Relaxed point defects in Al4MgAs4Te (Cmc21)

Each is one defect in a periodic cell, named by the atoms that it adds and removes. Nearby atoms may have rearranged, and its site needn't be the most stable one. Unless it was free, the lattice is the bulk crystal's, which may come from another functional.

Si in place of one As atom (Al192As191Mg48SiTe48, atomic moments summing to 0.5 μB), relaxed in r2SCAN+rVV10:
480
Lattice="0 13.9686 0 0 6.9843 -13.2609 -63.2509 0 0" pbc="T T T"
Al -58.264 9.435 -13.204
Al -4.985 9.442 -13.206
Al -48.432 12.822 -13.239
Al -36.615 12.944 -13.205
Al -26.642 12.937 -13.206
Al -58.263 16.42 -13.204
Al -4.985 16.426 -13.206
Al -36.612 19.928 -13.206
Al -26.642 19.921 -13.206
As -56.387 5.811 -10.792
As -52.416 5.815 -10.79
As -48.436 5.822 -10.792
As -44.458 5.839 -10.793
As -40.494 5.831 -10.79
As -36.527 5.783 -10.785
As -26.728 5.777 -10.787
As -22.764 5.823 -10.791
As -18.792 5.828 -10.793
As -14.817 5.828 -10.793
As -10.838 5.827 -10.792
As -6.857 5.824 -10.795
As -58.346 9.256 -10.784
As -54.382 9.305 -10.788
As -50.423 9.294 -10.791
As -46.446 9.313 -10.792
As -42.472 9.332 -10.792
As -38.489 9.324 -10.794
As -24.77 9.318 -10.795
As -20.79 9.319 -10.792
As -16.812 9.32 -10.793
As -12.836 9.32 -10.793
As -8.864 9.314 -10.791
As -4.898 9.266 -10.786
As -56.37 12.797 -10.792
As -52.366 12.794 -10.787
Si -48.446 12.844 -10.813
As -44.506 12.819 -10.79
As -40.509 12.817 -10.791
As -36.539 12.767 -10.785
As -26.729 12.761 -10.786
As -22.764 12.807 -10.792
As -18.792 12.812 -10.793
As -14.817 12.813 -10.793
As -10.838 12.811 -10.792
As -6.856 12.808 -10.795
As -58.341 16.239 -10.784
As -54.373 16.279 -10.787
As -50.405 16.31 -10.787
As -46.442 16.33 -10.79
As -42.471 16.307 -10.791
As -38.488 16.31 -10.794
As -24.77 16.302 -10.795
As -20.79 16.304 -10.792
As -16.812 16.305 -10.793
As -12.836 16.304 -10.793
As -8.864 16.298 -10.791
As -4.898 16.25 -10.786
Te 0.003 8.892 -10.593
Te -34.231 8.999 -10.645
Te -29.023 8.996 -10.646
Te -31.63 12.389 -10.593
Te -60.634 12.476 -10.647
Te -2.6 12.482 -10.645
Te 0.004 15.873 -10.592
Te -34.231 15.98 -10.645
Te -29.024 15.979 -10.646
Te -31.627 19.374 -10.594
Te -60.642 19.46 -10.647
Te -2.601 19.466 -10.645
Mg -60.581 8.202 -10.09
Mg -2.668 8.208 -10.09
Mg -34.303 11.71 -10.093
Mg -28.959 11.705 -10.09
Mg -60.576 15.187 -10.091
Mg -2.668 15.193 -10.09
Mg -34.296 18.691 -10.09
Mg -28.957 18.689 -10.09
Al -48.432 8.129 -9.952
Mg -31.626 8.09 -9.994
Al -22.777 8.14 -9.951
Al -18.8 8.145 -9.953
Al -14.824 8.145 -9.954
Al -10.85 8.144 -9.953
Al -6.878 8.133 -9.952
Al -24.749 11.627 -9.952
Al -20.778 11.636 -9.953
Al -16.805 11.637 -9.954
Al -12.828 11.637 -9.953
Al -8.851 11.631 -9.952
Mg 0.005 11.577 -9.995
Al -52.375 15.113 -9.95
Al -44.469 15.138 -9.952
Mg -31.626 15.074 -9.993
Al -22.777 15.124 -9.951
Al -18.8 15.129 -9.953
Al -14.823 15.13 -9.954
Al -10.85 15.128 -9.953
Al -6.878 15.117 -9.952
Al -50.423 18.615 -9.95
Al -46.442 18.631 -9.95
Al -42.478 18.625 -9.951
Al -24.749 18.611 -9.952
Al -20.778 18.621 -9.953
Al -16.805 18.622 -9.954
Al -12.828 18.621 -9.953
Al -8.851 18.615 -9.952
Mg 0.002 18.559 -9.993
Al -36.613 8.027 -9.89
Al -26.642 8.02 -9.891
Al -56.368 8.122 -9.947
Al -52.405 8.124 -9.944
Al -44.453 8.148 -9.948
Al -40.483 8.149 -9.948
Al -58.252 11.499 -9.889
Al -4.984 11.51 -9.891
Al -54.372 11.618 -9.945
Al -50.355 11.594 -9.925
Al -46.494 11.615 -9.922
Al -42.499 11.645 -9.948
Al -38.518 11.632 -9.949
Al -36.614 15.012 -9.889
Al -26.642 15.004 -9.891
Al -56.361 15.106 -9.947
Al -48.412 15.103 -9.944
Al -40.482 15.133 -9.948
Al -58.261 18.485 -9.889
Al -4.985 18.494 -9.891
Al -54.395 18.597 -9.947
Al -38.506 18.62 -9.95
As -54.386 4.645 -7.472
As -50.416 4.646 -7.475
As -20.79 4.649 -7.477
As -16.812 4.647 -7.478
As -12.836 4.647 -7.478
As -58.35 4.695 -7.469
As -46.441 4.654 -7.475
As -42.467 4.658 -7.476
As -38.486 4.663 -7.479
As -24.771 4.653 -7.481
As -8.863 4.654 -7.476
As -4.898 4.701 -7.471
As -56.391 8.137 -7.476
As -52.412 8.136 -7.472
As -48.437 8.139 -7.476
As -44.465 8.149 -7.476
As -22.765 8.147 -7.476
As -18.793 8.14 -7.478
As -14.817 8.139 -7.478
As -10.838 8.141 -7.477
As -6.857 8.144 -7.48
As -40.495 8.157 -7.474
As -36.528 8.204 -7.47
As -26.729 8.196 -7.472
As -54.381 11.631 -7.472
As -50.416 11.62 -7.456
As -46.443 11.631 -7.456
As -42.473 11.646 -7.476
As -38.49 11.647 -7.479
As -24.771 11.638 -7.481
As -20.79 11.634 -7.477
As -16.812 11.631 -7.478
As -12.836 11.632 -7.478
As -8.863 11.638 -7.476
As -58.347 11.679 -7.47
As -4.898 11.686 -7.471
As -56.39 15.122 -7.477
As -52.405 15.119 -7.474
As -48.433 15.137 -7.46
As -44.466 15.136 -7.476
As -40.493 15.143 -7.473
As -22.765 15.131 -7.476
As -18.793 15.124 -7.478
As -14.817 15.123 -7.478
As -10.838 15.125 -7.477
As -6.857 15.128 -7.481
As -36.527 15.188 -7.47
As -26.729 15.18 -7.472
Te -34.232 4.983 -7.328
Te -29.024 4.979 -7.329
Te 0.001 5.07 -7.28
Te -60.647 8.463 -7.328
Te -2.603 8.467 -7.329
Te -31.628 8.568 -7.281
Te -34.234 11.967 -7.331
Te -29.024 11.963 -7.329
Te 0.002 12.054 -7.281
Te -60.645 15.447 -7.33
Te -2.603 15.452 -7.329
Te -31.627 15.551 -7.28
Mg -60.582 5.752 -6.775
Mg -2.668 5.757 -6.775
Mg -34.295 9.257 -6.777
Mg -28.959 9.253 -6.776
Mg -60.581 12.737 -6.779
Mg -2.667 12.742 -6.776
Mg -34.294 16.241 -6.775
Mg -28.959 16.238 -6.776
Mg -31.626 5.884 -6.676
Mg 0 9.371 -6.675
Mg -31.627 12.868 -6.676
Mg 0.001 16.355 -6.676
Al -56.371 5.826 -6.633
Al -52.401 5.818 -6.634
Al -48.431 5.823 -6.635
Al -44.458 5.832 -6.637
Al -40.481 5.838 -6.634
Al -22.777 5.829 -6.637
Al -18.8 5.822 -6.638
Al -14.823 5.821 -6.638
Al -10.85 5.823 -6.637
Al -6.877 5.834 -6.636
Al -36.612 5.959 -6.574
Al -26.642 5.953 -6.576
Al -54.398 9.314 -6.629
Al -50.424 9.309 -6.622
Al -46.455 9.316 -6.627
Al -42.482 9.328 -6.635
Al -38.508 9.337 -6.635
Al -24.75 9.328 -6.636
Al -20.778 9.316 -6.637
Al -16.805 9.313 -6.638
Al -12.828 9.314 -6.638
Al -8.851 9.32 -6.636
Al -58.265 9.435 -6.574
Al -4.985 9.442 -6.576
Al -56.369 12.812 -6.634
Al -52.399 12.806 -6.628
Al -48.435 12.82 -6.628
Al -44.458 12.823 -6.629
Al -40.483 12.825 -6.635
Al -22.777 12.813 -6.636
Al -18.8 12.806 -6.638
Al -14.823 12.805 -6.638
Al -10.85 12.807 -6.637
Al -6.877 12.818 -6.637
Al -36.614 12.944 -6.576
Al -26.642 12.937 -6.576
Al -54.394 16.296 -6.634
Al -50.42 16.299 -6.629
Al -46.453 16.307 -6.627
Al -42.481 16.31 -6.635
Al -38.506 16.321 -6.634
Al -24.75 16.312 -6.636
Al -20.778 16.3 -6.637
Al -16.805 16.297 -6.638
Al -12.828 16.298 -6.638
Al -8.851 16.304 -6.636
Al -58.264 16.42 -6.574
Al -4.985 16.426 -6.576
As -58.35 2.276 -4.153
As -54.386 2.323 -4.158
As -50.419 2.332 -4.157
As -46.443 2.34 -4.156
As -42.467 2.344 -4.159
As -38.485 2.339 -4.162
As -24.77 2.333 -4.165
As -20.79 2.335 -4.162
As -16.812 2.336 -4.163
As -12.836 2.336 -4.162
As -8.864 2.33 -4.161
As -4.899 2.282 -4.156
As -56.391 5.816 -4.161
As -52.415 5.822 -4.161
As -48.439 5.831 -4.163
As -44.463 5.836 -4.164
As -40.493 5.83 -4.159
As -36.526 5.781 -4.154
As -26.728 5.777 -4.156
As -22.764 5.823 -4.161
As -18.792 5.828 -4.163
As -14.817 5.828 -4.163
As -10.838 5.827 -4.162
As -6.857 5.824 -4.165
As -58.35 9.259 -4.154
As -54.386 9.307 -4.154
As -50.421 9.316 -4.154
As -46.443 9.325 -4.158
As -42.468 9.328 -4.16
As -38.485 9.324 -4.164
As -24.77 9.318 -4.165
As -20.79 9.319 -4.162
As -16.812 9.32 -4.163
As -12.836 9.32 -4.162
As -8.864 9.314 -4.161
As -4.899 9.266 -4.156
As -56.391 12.801 -4.162
As -52.414 12.807 -4.155
As -48.439 12.815 -4.155
As -44.465 12.823 -4.157
As -40.494 12.815 -4.16
As -36.527 12.766 -4.156
As -26.728 12.761 -4.156
As -22.764 12.807 -4.161
As -18.792 12.812 -4.162
As -14.817 12.812 -4.163
As -10.838 12.811 -4.162
As -6.857 12.808 -4.165
Te -31.626 5.405 -3.964
Te -60.645 5.494 -4.014
Te -2.602 5.499 -4.014
Te 0.001 8.891 -3.963
Te -34.23 8.997 -4.016
Te -29.023 8.995 -4.016
Te -31.627 12.389 -3.964
Te -60.645 12.478 -4.017
Te -2.602 12.483 -4.015
Te 0.001 15.875 -3.963
Te -34.229 15.982 -4.014
Te -29.023 15.979 -4.015
Mg -34.296 4.723 -3.458
Mg -28.957 4.72 -3.46
Mg -60.581 8.204 -3.458
Mg -2.669 8.209 -3.459
Mg -34.297 11.707 -3.46
Mg -28.958 11.704 -3.461
Mg -60.582 15.188 -3.46
Mg -2.669 15.193 -3.459
Mg 0.001 4.592 -3.362
Mg -31.626 8.089 -3.364
Mg 0 11.576 -3.363
Mg -31.625 15.074 -3.363
Al -58.263 4.519 -3.257
Al -4.985 4.525 -3.26
Al -54.397 4.639 -3.316
Al -50.426 4.647 -3.325
Al -38.507 4.649 -3.319
Al -24.749 4.642 -3.321
Al -8.851 4.647 -3.321
Al -46.449 4.656 -3.327
Al -42.48 4.661 -3.319
Al -20.778 4.652 -3.322
Al -16.805 4.653 -3.323
Al -12.828 4.652 -3.323
Al -36.612 8.025 -3.26
Al -26.642 8.02 -3.26
Al -56.371 8.125 -3.318
Al -52.401 8.134 -3.312
Al -48.43 8.149 -3.323
Al -44.456 8.15 -3.319
Al -40.479 8.148 -3.321
Al -22.777 8.14 -3.321
Al -18.8 8.145 -3.323
Al -14.823 8.145 -3.323
Al -10.85 8.144 -3.322
Al -6.878 8.133 -3.321
Al -58.265 11.503 -3.259
Al -4.985 11.51 -3.26
Al -54.399 11.623 -3.315
Al -50.424 11.633 -3.314
Al -46.451 11.642 -3.318
Al -42.479 11.644 -3.32
Al -38.507 11.633 -3.321
Al -24.749 11.627 -3.321
Al -20.778 11.636 -3.322
Al -16.805 11.637 -3.323
Al -12.828 11.637 -3.323
Al -8.851 11.631 -3.321
Al -36.612 15.009 -3.26
Al -26.642 15.004 -3.26
Al -56.371 15.11 -3.319
Al -52.402 15.124 -3.315
Al -48.431 15.131 -3.317
Al -44.456 15.139 -3.316
Al -40.48 15.132 -3.32
Al -22.777 15.124 -3.321
Al -18.8 15.129 -3.322
Al -14.823 15.13 -3.323
Al -10.85 15.128 -3.322
Al -6.878 15.117 -3.321
As -50.408 4.645 -0.86
As -46.45 4.654 -0.861
As -24.771 4.654 -0.85
As -48.434 8.146 -0.862
As -24.771 11.638 -0.85
As -56.391 1.152 -0.847
As -52.41 1.153 -0.841
As -48.437 1.159 -0.842
As -44.466 1.167 -0.842
As -40.495 1.173 -0.843
As -36.528 1.219 -0.84
As -26.729 1.212 -0.841
As -22.765 1.163 -0.845
As -18.793 1.156 -0.847
As -14.817 1.155 -0.848
As -10.838 1.157 -0.847
As -6.857 1.16 -0.85
As -54.38 4.65 -0.839
As -20.79 4.649 -0.847
As -16.812 4.647 -0.848
As -12.836 4.647 -0.847
As -58.347 4.695 -0.836
As -42.474 4.663 -0.842
As -38.49 4.662 -0.848
As -8.863 4.654 -0.845
As -4.898 4.702 -0.841
As -56.39 8.137 -0.847
As -52.407 8.134 -0.838
As -44.465 8.15 -0.845
As -22.765 8.147 -0.845
As -18.793 8.14 -0.847
As -14.817 8.139 -0.848
As -10.838 8.141 -0.847
As -6.857 8.144 -0.85
As -40.492 8.158 -0.845
As -36.526 8.203 -0.84
As -26.729 8.196 -0.841
As -54.386 11.63 -0.84
As -50.417 11.631 -0.841
As -46.441 11.639 -0.845
As -42.467 11.643 -0.845
As -38.486 11.647 -0.849
As -20.79 11.634 -0.847
As -16.812 11.631 -0.848
As -12.836 11.632 -0.847
As -8.863 11.638 -0.845
As -58.351 11.679 -0.839
As -4.898 11.686 -0.841
Te -60.646 1.479 -0.697
Te -2.603 1.483 -0.698
Te -34.233 4.983 -0.695
Te -29.024 4.979 -0.699
Te -60.645 8.462 -0.696
Te -2.603 8.467 -0.698
Te -31.627 8.567 -0.65
Te -34.232 11.967 -0.699
Te -29.024 11.963 -0.7
Te -31.627 1.583 -0.65
Te 0.002 5.071 -0.649
Te 0.001 12.054 -0.649
Mg -34.295 2.272 -0.146
Mg -28.959 2.269 -0.146
Mg -60.58 5.752 -0.146
Mg -2.667 5.757 -0.144
Mg -34.294 9.257 -0.146
Mg -28.959 9.253 -0.146
Mg -60.582 12.737 -0.147
Mg -2.668 12.741 -0.145
Al -54.397 2.331 -0.003
Al -50.423 2.337 -0.005
Al -46.455 2.346 -0.006
Al -42.482 2.345 -0.006
Al -24.75 2.344 -0.006
Al -20.778 2.331 -0.007
Al -16.805 2.329 -0.008
Al -12.828 2.329 -0.007
Al -8.851 2.336 -0.006
Al -38.508 2.352 -0.005
Mg 0 2.387 -0.044
Al -56.366 5.828 -0.003
Al -52.384 5.815 -0.001
Al -44.474 5.832 -0.006
Al -40.485 5.841 -0.006
Al -22.777 5.829 -0.006
Al -18.8 5.822 -0.007
Al -14.823 5.821 -0.008
Al -10.849 5.823 -0.007
Al -6.877 5.834 -0.006
Mg -31.627 5.884 -0.044
Al -54.395 9.31 -0.001
Al -50.414 9.312 0
Al -46.457 9.321 -0.004
Al -42.48 9.325 -0.006
Al -38.506 9.337 -0.005
Al -24.75 9.328 -0.006
Al -20.778 9.316 -0.007
Al -16.805 9.313 -0.008
Al -12.828 9.314 -0.007
Al -8.851 9.32 -0.006
Mg 0.001 9.37 -0.044
Al -56.371 12.81 -0.003
Al -52.401 12.804 -0.002
Al -48.431 12.81 -0.005
Al -44.457 12.818 -0.005
Al -40.48 12.823 -0.005
Al -22.777 12.813 -0.006
Al -18.8 12.806 -0.007
Al -14.823 12.805 -0.008
Al -10.85 12.807 -0.007
Al -6.877 12.818 -0.006
Mg -31.626 12.868 -0.046
